Relaxed surfaces of CuAuZn2 (Fm-3m)

Miller indices refer to the conventional cell with roughly a = 6.1 Å. A slab's termination, or an adsorbate's site, needn't be the most stable one. Unless it was free, the lattice is the bulk crystal's, which may come from another functional.

A (110) slab (7 Au, 7 Cu and 14 Zn atoms), relaxed in PBEsol with the first 12 atoms held:
28
Lattice="4.2871 0 0 0 6.0629 0 0 0 27.0813" pbc="T T F"
Cu 0 0 11.397
Zn 2.144 1.516 11.397
Au 0 3.031 11.397
Zn 2.144 4.547 11.397
Au 2.144 0 13.541
Zn 0 1.516 13.541
Cu 2.144 3.031 13.541
Zn 0 4.547 13.541
Cu 0 0 15.684
Zn 2.144 1.516 15.684
Au 0 3.031 15.684
Zn 2.144 4.547 15.684
Zn 2.144 1.485 7
Zn 2.144 4.578 7
Au 0 3.031 7.118
Cu 0 0 7.233
Zn 0 1.533 9.25
Zn 0 4.53 9.25
Au 2.144 0 9.256
Cu 2.144 3.031 9.27
Au 2.144 0 17.826
Zn 0 1.533 17.832
Cu 2.144 3.031 17.811
Zn 0 4.53 17.832
Cu 0 0 19.848
Au 0 3.031 19.963
Zn 2.144 1.485 20.082
Zn 2.144 4.578 20.082

A (331) slab (16 Au, 16 Cu and 32 Zn atoms), relaxed in PBEsol with the first 22 atoms held:
64
Lattice="8.5742 0 0 2.1436 9.3435 0 0 0 25.3474" pbc="T T F"
Zn 2.144 2.459 10.935
Zn 6.431 2.459 10.935
Cu 4.287 0.984 11.283
Cu 8.574 0.984 11.283
Zn 4.287 8.852 11.63
Zn 8.574 8.852 11.63
Au 2.144 7.376 11.978
Au 6.431 7.376 11.978
Zn 4.287 5.901 12.326
Zn 8.574 5.901 12.326
Cu 2.144 4.426 12.674
Cu 6.431 4.426 12.674
Zn 4.287 2.951 13.021
Zn 8.574 2.951 13.021
Au 2.144 1.475 13.369
Au 6.431 1.475 13.369
Zn 0 0 13.717
Zn 4.287 0 13.717
Cu 4.287 7.868 14.065
Cu 8.574 7.868 14.065
Zn 2.144 6.393 14.412
Zn 6.431 6.393 14.412
Cu 2.444 9.086 7.495
Zn 8.865 7.734 7.724
Zn 4.594 7.769 7.69
Au 2.457 6.278 7.855
Zn 4.577 4.763 8.012
Zn 8.852 4.821 7.995
Au 6.696 6.269 8.021
Zn 8.868 2.165 8.385
Cu 2.406 3.536 8.565
Cu 6.683 3.487 8.563
Zn 4.55 2.047 8.7
Au 2.344 0.678 9.027
Au 6.786 0.72 8.981
Zn 6.682 8.57 9.374
Zn 2.298 8.338 9.686
Cu 4.402 6.796 10.007
Cu 8.535 6.829 10.039
Zn 2.131 5.416 10.277
Zn 6.45 5.32 10.375
Au 4.261 3.926 10.602
Au 8.599 3.871 10.559
Au 4.313 4.925 14.745
Au 8.549 4.981 14.788
Zn 2.124 3.532 14.972
Zn 6.443 3.436 15.07
Cu 8.614 2.023 15.308
Cu 4.172 2.056 15.34
Zn 6.276 0.514 15.661
Zn 1.893 0.282 15.973
Au 6.23 8.174 16.321
Au 10.363 8.132 16.366
Zn 4.024 6.805 16.648
Cu 6.169 5.316 16.783
Cu 1.891 5.364 16.784
Zn 8.28 6.687 16.962
Au 1.879 2.583 17.326
Zn 3.997 4.089 17.335
Zn 8.296 4.031 17.352
Au 6.117 2.574 17.493
Zn 8.284 1.118 17.623
Zn 3.981 1.083 17.658
Cu 8.274 9.11 17.853

A (211) slab (9 Au, 9 Cu and 18 Zn atoms), relaxed in PBEsol with the first 12 atoms held:
36
Lattice="4.2871 0 0 0 10.5012 0 0 0 24.1207" pbc="T T F"
Zn 0 0.875 10.823
Cu 0 3.5 10.823
Zn 0 6.126 10.823
Au 0 8.751 10.823
Cu 2.144 0 12.06
Zn 2.144 2.625 12.06
Au 2.144 5.251 12.06
Zn 2.144 7.876 12.06
Au 0 1.75 13.298
Zn 0 4.376 13.298
Cu 0 7.001 13.298
Zn 0 9.626 13.298
Zn 2.144 0.668 7.315
Zn 2.144 5.951 7.341
Cu 2.144 3.302 7.394
Au 2.144 8.57 7.441
Zn 0 2.044 7.78
Au 0 4.666 8.05
Zn 0 7.354 8.222
Cu 0 10.019 8.152
Zn 2.144 4.549 9.613
Au 2.144 1.944 9.652
Cu 2.144 7.133 9.732
Zn 2.144 9.807 9.69
Zn 2.144 0.694 14.43
Cu 2.144 3.368 14.388
Zn 2.144 5.952 14.507
Au 2.144 8.558 14.468
Zn 0 3.147 15.898
Cu 0 0.482 15.969
Au 0 5.835 16.071
Zn 0 8.458 16.341
Au 2.144 1.932 16.68
Cu 2.144 7.199 16.726
Zn 2.144 4.55 16.779
Zn 2.144 9.833 16.806

A (111) slab (8 Au, 8 Cu and 16 Zn atoms), relaxed in PBEsol with the first 14 atoms held:
32
Lattice="4.2871 0 0 0 7.4255 0 0 0 28.2217" pbc="T T F"
Zn 2.144 1.238 11.486
Zn 0 4.95 11.486
Au 0 0 12.361
Au 2.144 3.713 12.361
Zn 0 2.475 13.236
Zn 2.144 6.188 13.236
Cu 2.144 1.238 14.111
Cu 0 4.95 14.111
Zn 0 0 14.986
Zn 2.144 3.713 14.986
Au 0 2.475 15.861
Au 2.144 6.188 15.861
Zn 2.144 1.238 16.736
Zn 0 4.95 16.736
Cu 0 7.282 7.522
Zn 2.144 5.982 7.854
Zn 0 2.38 8.123
Au 2.144 1.045 8.699
Au 0 4.891 8.804
Zn 2.144 3.587 9.604
Zn 0 7.398 9.882
Cu 2.144 6.102 10.611
Cu 0 2.524 10.691
Cu 2.144 3.664 17.53
Cu 0 0.086 17.61
Zn 2.144 6.215 18.339
Zn 0 2.601 18.617
Au 2.144 1.297 19.418
Au 0 5.143 19.523
Zn 2.144 3.808 20.098
Zn 0 0.205 20.368
Cu 2.144 6.331 20.699

A (221) slab (11 Au, 11 Cu and 22 Zn atoms), relaxed in PBEsol with the first 18 atoms held:
44
Lattice="4.2871 0 0 0 12.8613 0 0 0 25.3353" pbc="T T F"
Au 2.144 0.715 10.647
Cu 0 7.145 10.647
Zn 2.144 5.716 11.152
Zn 0 12.147 11.152
Au 0 4.287 11.657
Cu 2.144 10.718 11.657
Zn 2.144 2.858 12.162
Zn 0 9.289 12.162
Cu 0 1.429 12.668
Au 2.144 7.86 12.668
Zn 2.144 0 13.173
Zn 0 6.431 13.173
Cu 2.144 5.002 13.678
Au 0 11.432 13.678
Zn 0 3.573 14.183
Zn 2.144 10.003 14.183
Au 2.144 2.144 14.689
Cu 0 8.574 14.689
Zn 2.144 4.138 7.428
Au 0 2.674 7.749
Zn 2.144 1.229 7.952
Cu 2.144 9.163 7.983
Zn 0 7.851 8.089
Au 2.144 6.509 8.603
Cu 0 0.073 8.714
Zn 2.144 11.547 8.857
Zn 0 5.024 8.993
Au 0 10.15 9.405
Cu 2.144 3.549 9.806
Zn 0 2.134 10.241
Zn 2.144 8.64 10.271
Zn 0 0.724 15.095
Zn 2.144 7.079 15.064
Cu 2.144 12.17 15.53
Au 0 5.57 15.93
Zn 0 10.695 16.342
Zn 2.144 4.172 16.478
Cu 0 2.785 16.621
Au 2.144 9.211 16.733
Zn 0 7.868 17.246
Zn 2.144 1.629 17.383
Cu 2.144 6.557 17.352
Au 0 0.184 17.586
Zn 2.144 11.581 17.908
